Relaxed structures: Pnma GeS(001) on Cmc21 BaMgF4(010)

2 cells of GeS(001) on 3 of BaMgF4(010), with [010] along [10-1]; the film is strained by −1.7% and −4.6% in the plane and +2.8% along its normal. The learned potential PET-MAD placed the film on the substrate, for up to three pairs of terminations. DFT then relaxed up to 6 Å on each side of the interface, with the rest of the substrate held and the rest of the film rigid, and the same atoms of each slab alone.

The interface (18 Ba, 72 F, 40 Ge, 18 Mg and 40 S atoms), relaxed in r2SCAN+rVV10:
188
Lattice="4.1085 5.7646 0 -8.217 5.7646 0 0 0 60.48" pbc="T T F"
F -2.054 4.315 7.726
F 2.054 4.315 7.726
F -2.054 10.079 7.726
F -6.163 7.196 8.101
F -2.054 7.196 8.101
F 2.054 7.196 8.101
Ba -4.111 2.891 8.59
Ba -0.003 2.891 8.59
Ba -4.111 8.656 8.59
Mg -6.162 5.606 9.166
Mg -2.054 5.606 9.166
Mg 2.055 5.606 9.166
F -4.109 5.572 9.337
F 0 5.572 9.337
F -4.109 11.337 9.337
F -2.055 3.886 10.247
F 2.054 3.886 10.247
F -2.055 9.651 10.247
F -6.163 6.726 10.799
F -2.054 6.726 10.799
F 2.054 6.726 10.799
F 0.001 2.664 11.628
F -4.108 8.429 11.628
F 0.001 8.429 11.628
Mg -2.053 2.69 11.77
Mg -6.161 8.455 11.77
Mg -2.053 8.455 11.77
Ba -4.109 5.752 12.598
Ba 0 5.752 12.598
Ba -4.109 11.516 12.598
F -2.054 4.199 12.957
F 2.054 4.199 12.957
F -2.054 9.963 12.957
F -2.054 1.515 13.325
F -6.163 7.279 13.325
F -2.054 7.279 13.325
F -4.108 4.397 14.847
F 0 4.397 14.847
F -4.109 10.162 14.847
F 0 1.317 15.215
F -4.108 7.081 15.215
F 0 7.081 15.215
Ba -2.054 2.869 15.574
Ba -6.163 8.634 15.574
Ba -2.054 8.634 15.574
Mg -4.109 5.569 16.4
Mg 0 5.569 16.4
Mg -4.109 11.334 16.4
F -6.163 5.54 16.524
F -2.054 5.54 16.524
F 2.054 5.54 16.524
F -4.109 3.819 17.33
F 0 3.819 17.33
F -4.109 9.584 17.33
F 0 0.937 17.965
F -4.108 6.702 17.965
F 0 6.702 17.965
F -2.054 2.657 18.77
F -6.163 8.422 18.77
F -2.054 8.422 18.77
Mg 0 2.687 18.894
Mg -4.108 8.452 18.894
Mg 0 8.452 18.894
Ba -6.163 5.752 19.721
Ba -2.054 5.752 19.721
Ba 2.054 5.752 19.721
F -4.108 4.199 20.079
F 0 4.199 20.079
F -4.108 9.963 20.079
F 0 1.515 20.447
F -4.108 7.279 20.447
F 0 7.279 20.447
F -6.163 4.397 21.969
F -2.054 4.397 21.969
F 2.054 4.397 21.969
F -6.163 7.081 22.338
F -2.054 7.081 22.338
F 2.054 7.081 22.338
Ba -0.004 2.862 22.713
Ba -4.105 8.624 22.716
Ba -0.005 8.624 22.726
Mg -6.152 5.572 23.534
Mg -2.088 5.574 23.519
Mg 2.065 5.571 23.513
F -4.121 5.52 23.63
F -0.005 5.561 23.672
F -4.103 11.321 23.671
F -2.024 3.842 24.479
F 2.055 3.846 24.51
F -2.105 9.597 24.495
F -2.133 6.768 25.046
F 2.076 6.765 25.033
F -6.131 6.756 25.086
F -0.012 2.688 25.946
F -0.01 8.418 25.851
F -4.117 8.46 26.047
Mg -2.088 2.71 26.088
Mg -6.176 8.47 26.144
Mg -2.04 8.482 26.127
Ba -0.028 5.708 26.571
Ba -4.111 11.51 26.713
Ba -4.11 5.842 26.933
F -6.142 4.31 27.196
F -2.108 4.289 27.168
F 2.061 4.3 27.188
F 1.993 7.196 27.543
F -6.243 7.219 27.634
F -1.973 7.19 27.565
Ge -0.82 2.817 29.677
Ge 1.05 5.545 29.834
S 3.006 6.464 30.79
S -2.612 3.947 30.922
S -0.588 6.856 31.052
S 0.868 3.629 31.233
Ge -5.353 8.009 31.596
Ge -3.193 10.805 31.631
Ge -1.29 5.14 32.592
Ge 0.828 8.045 32.557
S -6.64 6.732 33.178
S -4.575 9.64 33.186
S -3.191 6.487 33.258
S -1.095 9.369 33.261
Ge -0.378 2.356 33.841
Ge 1.684 5.26 33.851
Ge -4.463 5.237 34.878
Ge -2.403 8.108 34.859
S 0.951 3.593 35.424
S 3.005 6.478 35.458
S -2.555 3.881 35.575
S -0.496 6.765 35.567
Ge -5.361 8.007 36.142
Ge -3.307 10.889 36.142
Ge -1.256 5.127 37.173
Ge 0.799 8.009 37.173
S -6.663 6.766 37.738
S -4.608 9.649 37.738
S -3.168 6.486 37.847
S -1.114 9.369 37.847
Ge -0.359 2.359 38.406
Ge 1.696 5.241 38.406
Ge -4.467 5.24 39.439
Ge -2.413 8.122 39.439
S 0.943 3.604 40.001
S 2.997 6.486 40.001
S -2.553 3.883 40.109
S -0.499 6.765 40.109
Ge -5.361 8.007 40.675
Ge -3.307 10.889 40.675
Ge -1.256 5.127 41.706
Ge 0.799 8.009 41.706
S -6.663 6.766 42.271
S -4.608 9.649 42.271
S -3.168 6.486 42.38
S -1.114 9.369 42.38
Ge -0.359 2.359 42.939
Ge 1.696 5.241 42.939
Ge -4.467 5.24 43.973
Ge -2.413 8.122 43.973
S 0.943 3.604 44.535
S 2.997 6.486 44.535
S -2.553 3.883 44.642
S -0.499 6.765 44.642
Ge -5.361 8.007 45.209
Ge -3.307 10.889 45.209
Ge -1.256 5.127 46.239
Ge 0.799 8.009 46.239
S -6.663 6.766 46.804
S -4.608 9.649 46.804
S -3.163 6.478 46.967
S -1.109 9.361 46.967
Ge -0.35 2.345 47.527
Ge 1.704 5.228 47.527
Ge -4.491 5.25 48.557
Ge -2.436 8.132 48.557
S 0.953 3.589 49.118
S 3.007 6.471 49.118
S -2.571 3.886 49.286
S -0.517 6.768 49.286
Ge -5.334 8.003 49.794
Ge -3.28 10.885 49.794
Ge -1.232 5.104 50.857
Ge 0.822 7.986 50.857
S -6.718 6.82 51.368
S -4.664 9.702 51.368
S -3.223 6.505 51.453
S -1.169 9.388 51.453
Ge -5.063 5.644 52.724
Ge -3.008 8.526 52.724

The strained slab of Pnma GeS(001) alone (40 Ge and 40 S atoms), relaxed in r2SCAN+rVV10:
80
Lattice="4.1085 5.7646 0 -8.217 5.7646 0 0 0 38.4" pbc="T T F"
Ge -0.966 2.74 7.71
Ge 1.09 5.621 7.71
S 0.847 3.622 9.007
S -2.661 3.941 8.986
S 2.902 6.506 9.007
S -0.606 6.822 8.986
Ge -5.36 7.968 9.581
Ge -3.306 10.85 9.581
Ge -1.284 5.128 10.577
Ge 0.771 8.01 10.577
S -6.684 6.739 11.154
S -4.629 9.621 11.155
S -3.199 6.47 11.257
S -1.145 9.352 11.257
Ge -0.416 2.356 11.861
Ge 1.639 5.238 11.86
Ge -4.494 5.22 12.862
Ge -2.439 8.102 12.862
S 0.913 3.583 13.449
S 2.967 6.464 13.449
S -2.587 3.871 13.577
S -0.532 6.754 13.577
Ge -5.396 7.998 14.15
Ge -3.341 10.881 14.15
Ge -1.29 5.118 15.181
Ge 0.764 8.001 15.181
S -6.697 6.758 15.746
S -4.643 9.64 15.746
S -3.203 6.477 15.855
S -1.149 9.36 15.855
Ge -0.393 2.35 16.413
Ge 1.661 5.232 16.413
Ge -4.502 5.231 17.447
Ge -2.448 8.113 17.447
S 0.908 3.595 18.009
S 2.962 6.477 18.009
S -2.588 3.874 18.116
S -0.534 6.756 18.116
Ge -5.396 7.998 18.683
Ge -3.341 10.881 18.683
Ge -1.29 5.118 19.714
Ge 0.764 8.001 19.714
S -6.697 6.758 20.279
S -4.643 9.64 20.279
S -3.203 6.477 20.388
S -1.149 9.36 20.388
Ge -0.393 2.35 20.947
Ge 1.661 5.232 20.947
Ge -4.502 5.231 21.98
Ge -2.448 8.113 21.98
S 0.908 3.595 22.542
S 2.962 6.477 22.542
S -2.588 3.874 22.65
S -0.534 6.756 22.65
Ge -5.396 7.998 23.216
Ge -3.341 10.881 23.216
Ge -1.29 5.118 24.247
Ge 0.764 8.001 24.247
S -6.697 6.758 24.812
S -4.643 9.64 24.812
S -3.198 6.469 24.975
S -1.143 9.352 24.975
Ge -0.385 2.336 25.535
Ge 1.669 5.219 25.535
Ge -4.525 5.241 26.565
Ge -2.471 8.123 26.565
S 0.919 3.58 27.125
S 2.973 6.463 27.125
S -2.606 3.877 27.294
S -0.552 6.759 27.294
Ge -5.369 7.994 27.802
Ge -3.315 10.876 27.802
Ge -1.267 5.095 28.865
Ge 0.787 7.977 28.865
S -6.753 6.811 29.376
S -4.698 9.693 29.376
S -3.258 6.497 29.46
S -1.203 9.379 29.46
Ge -5.097 5.635 30.732
Ge -3.043 8.518 30.732
